Relaxed point defects in MnFeCo6 (Amm2)

Each is one defect in a periodic cell, named by the atoms that it adds and removes. Nearby atoms may have rearranged, and its site needn't be the most stable one. Unless it was free, the lattice is the bulk crystal's, which may come from another functional.

One interstitial Ne atom (Co48Fe8Mn8Ne, net moment 141.1 μB), relaxed in r2SCAN with the lattice free:
65
Lattice="0.0175 -5.7486 -8.0495 -0.0175 -5.7486 8.0495 -8.0605 5.7486 0.0182" pbc="T T T"
Co -4.007 -2.875 -7.993
Fe -1.988 -5.748 -6.026
Co -4.008 -4.26 -5.991
Co 0.001 -4.31 -5.999
Co -6.026 -2.875 -5.971
Co -1.993 -2.875 -5.982
Co -4.008 -1.49 -5.991
Co -7.979 -1.37 -5.969
Fe -6.065 -0.02 -5.998
Co -1.999 -7.148 -3.98
Co -4.012 -5.754 -3.956
Co -6.027 -4.352 -3.952
Co -1.999 -4.36 -3.978
Mn -8.03 -2.875 -3.969
Mn -0.003 -2.875 -3.977
Co -6.027 -1.398 -3.952
Co -4.012 0.005 -3.956
Mn -4.013 -2.875 -3.934
Co -8.04 0.004 -3.947
Co -6.049 1.402 -3.949
Co -4.006 -4.51 -2.052
Co -4.006 -1.239 -2.052
Fe -1.995 -8.623 -1.993
Co -1.978 -5.787 -1.972
Co -8.035 -4.306 -1.964
Fe -6.032 -2.875 -1.983
Fe -1.997 -2.875 -1.997
Co -8.035 -1.443 -1.964
Co -8.049 1.433 -1.961
Fe -6.042 2.874 -1.966
Co -8.049 4.314 -1.961
Co -6.049 -5.768 -1.944
Co -6.049 0.019 -1.944
Co -4.061 -2.875 -0.607
Co -1.995 -10 0.046
Co -1.995 -7.247 0.046
Mn -4.017 -5.782 0.035
Co -1.953 -4.341 -0.007
Co -1.953 -1.409 -0.007
Mn -4.017 0.032 0.035
Mn -8.035 -5.728 0.05
Co -6.032 -4.278 0.078
Co -8.027 -2.875 0.07
Co -0.016 -2.875 0.06
Co -6.032 -1.472 0.078
Mn -8.035 -0.021 0.05
Co -6.041 1.486 0.06
Co -6.041 4.261 0.06
Ne -3.594 -2.875 1.389
Fe -2.006 -5.751 2.023
Co -0.017 -7.189 2.051
Co -6.111 -2.875 2.128
Co -1.605 -2.875 2.097
Fe -6.083 0.019 2.051
Co -7.996 1.369 2.081
Co -4.14 -4.646 2.177
Co -4.14 -1.104 2.177
Co -2.016 -7.138 4.072
Co -2.017 -4.35 4.069
Mn -4.05 -2.875 4.074
Co -6.067 -1.403 4.1
Co -8.058 -0.005 4.102
Co -1.996 -5.711 6.077
Co -4.033 -4.283 6.078
Co -4.033 -1.466 6.078
